Relaxed structures: R3m BaTiO3(11-20) on Cm AlGa3N4(010) [wurtzite (11-20)]

5 cells of BaTiO3(11-20) on 2 of AlGa3N4(010), with [1-102] along [001]; the film is strained by +2.7% and −3.3% in the plane and +0.0% along its normal. The learned potential PET-MAD placed the film on the substrate, for up to three pairs of terminations. DFT then relaxed up to 6 Å on each side of the interface, with the rest of the substrate held and the rest of the film rigid, and the same atoms of each slab alone.

The strained slab of R3m BaTiO3(11-20) alone (35 Ba, 105 O and 35 Ti atoms), relaxed in r2SCAN+rVV10:
175
Lattice="5.4754 0 0 0.0019 20.5485 0 0 0 33.6" pbc="T T F"
O 3.638 2.422 7.17
O 0.868 6.528 7.159
O 0.891 10.642 7.162
O 0.895 14.752 7.168
O 3.653 18.854 7.16
Ba 4.967 0.31 8.132
Ba 5.02 8.528 8.135
Ba 5.037 12.641 8.133
Ba 4.96 4.424 8.155
Ba 5.03 16.744 8.155
O 2.147 0.415 8.361
Ti 2.431 2.3 8.434
O 2.236 4.5 8.384
Ti 2.054 6.392 8.437
O 2.356 8.635 8.364
Ti 2.089 10.515 8.433
O 2.375 12.74 8.363
Ti 2.095 14.627 8.44
O 2.276 16.834 8.389
Ti 2.464 18.725 8.434
O 0.705 2.478 9.597
O 3.771 6.516 9.586
O 3.789 10.665 9.619
O 3.81 14.805 9.596
O 0.738 18.84 9.59
O 3.515 2.377 9.874
O 0.958 6.547 9.863
O 0.977 10.623 9.854
O 0.997 14.699 9.872
O 3.55 18.882 9.865
O 5.007 0.424 11.105
Ti 5.044 2.25 11.118
O 4.962 4.538 11.115
Ti 4.936 6.361 11.127
O 4.977 8.641 11.112
Ti 4.944 10.469 11.124
O 4.986 12.756 11.117
Ti 4.962 14.579 11.129
O 5.013 16.864 11.114
Ti 5.067 18.689 11.117
Ba 2.259 0.283 11.164
Ba 2.226 4.391 11.165
Ba 2.244 8.506 11.162
Ba 2.256 12.606 11.164
Ba 2.281 16.72 11.165
O 0.877 2.423 12.504
O 3.591 6.525 12.508
O 3.609 10.63 12.518
O 3.605 14.742 12.509
O 0.888 18.859 12.505
O 3.609 2.41 12.581
O 0.859 6.525 12.575
O 0.877 10.639 12.572
O 0.871 14.75 12.578
O 3.617 18.85 12.58
Ti 2.272 2.267 13.946
Ti 2.272 6.376 13.946
Ti 2.272 10.486 13.946
Ti 2.273 14.595 13.946
Ti 2.273 18.705 13.946
Ba 4.983 0.279 13.961
O 2.221 0.42 13.973
Ba 4.983 4.389 13.961
O 2.221 4.529 13.973
Ba 4.983 8.498 13.961
O 2.222 8.639 13.973
Ba 4.984 12.608 13.961
O 2.222 12.749 13.973
Ba 4.984 16.718 13.961
O 2.223 16.859 13.973
O 0.858 2.406 15.409
O 3.599 2.409 15.382
O 0.858 6.515 15.409
O 3.599 6.518 15.382
O 0.859 10.625 15.409
O 3.599 10.628 15.382
O 0.859 14.735 15.409
O 3.6 14.738 15.382
O 0.859 18.845 15.409
O 3.6 18.847 15.382
Ba 2.245 0.279 16.789
O 4.959 0.42 16.801
Ti 5.009 2.267 16.774
Ba 2.245 4.389 16.789
O 4.959 4.529 16.801
Ti 5.01 6.376 16.774
Ba 2.246 8.498 16.789
O 4.959 8.639 16.801
Ti 5.01 10.486 16.774
Ba 2.246 12.608 16.789
O 4.96 12.749 16.801
Ti 5.011 14.595 16.774
Ba 2.246 16.718 16.789
O 4.96 16.859 16.801
Ti 5.011 18.705 16.774
O 0.861 2.409 18.209
O 3.596 2.406 18.237
O 0.861 6.518 18.209
O 3.596 6.515 18.237
O 0.862 10.628 18.209
O 3.596 10.625 18.237
O 0.862 14.738 18.209
O 3.597 14.735 18.237
O 0.862 18.847 18.209
O 3.597 18.845 18.237
Ba 4.983 0.279 19.616
O 2.221 0.42 19.628
Ti 2.272 2.267 19.601
Ba 4.983 4.389 19.616
O 2.221 4.529 19.628
Ti 2.272 6.376 19.601
Ba 4.983 8.498 19.616
O 2.222 8.639 19.628
Ti 2.272 10.486 19.601
Ba 4.984 12.608 19.616
O 2.222 12.749 19.628
Ti 2.273 14.595 19.601
Ba 4.984 16.718 19.616
O 2.223 16.859 19.628
Ti 2.273 18.705 19.601
O 3.599 2.409 21.037
O 3.599 6.518 21.037
O 3.599 10.628 21.037
O 3.6 14.738 21.037
O 3.6 18.847 21.037
O 0.858 2.406 21.065
O 0.858 6.515 21.065
O 0.859 10.625 21.065
O 0.859 14.735 21.065
O 0.859 18.845 21.065
Ba 2.238 0.267 22.42
Ba 2.238 4.376 22.42
Ba 2.238 8.486 22.42
Ba 2.239 12.596 22.42
Ba 2.239 16.705 22.42
O 4.967 0.417 22.467
Ti 4.938 2.242 22.456
O 4.968 4.526 22.467
Ti 4.938 6.351 22.456
O 4.968 8.636 22.467
Ti 4.939 10.461 22.456
O 4.968 12.746 22.467
Ti 4.939 14.571 22.456
O 4.969 16.855 22.467
Ti 4.939 18.68 22.456
O 0.955 2.393 23.756
O 0.956 6.503 23.756
O 0.956 10.613 23.756
O 0.956 14.722 23.756
O 0.957 18.832 23.756
O 3.772 2.446 23.97
O 3.772 6.555 23.97
O 3.772 10.665 23.97
O 3.773 14.775 23.97
O 3.773 18.884 23.97
O 2.366 0.406 25.239
Ti 2.088 2.272 25.155
O 2.366 4.515 25.239
Ti 2.089 6.381 25.155
O 2.366 8.625 25.239
Ti 2.089 10.491 25.155
O 2.367 12.735 25.239
Ti 2.09 14.601 25.155
O 2.367 16.844 25.239
Ti 2.09 18.71 25.155
Ba 5.029 0.287 25.457
Ba 5.029 4.397 25.457
Ba 5.03 8.506 25.457
Ba 5.03 12.616 25.457
Ba 5.03 16.726 25.457
O 0.909 2.42 26.448
O 0.91 6.53 26.448
O 0.91 10.639 26.448
O 0.91 14.749 26.448
O 0.911 18.859 26.448
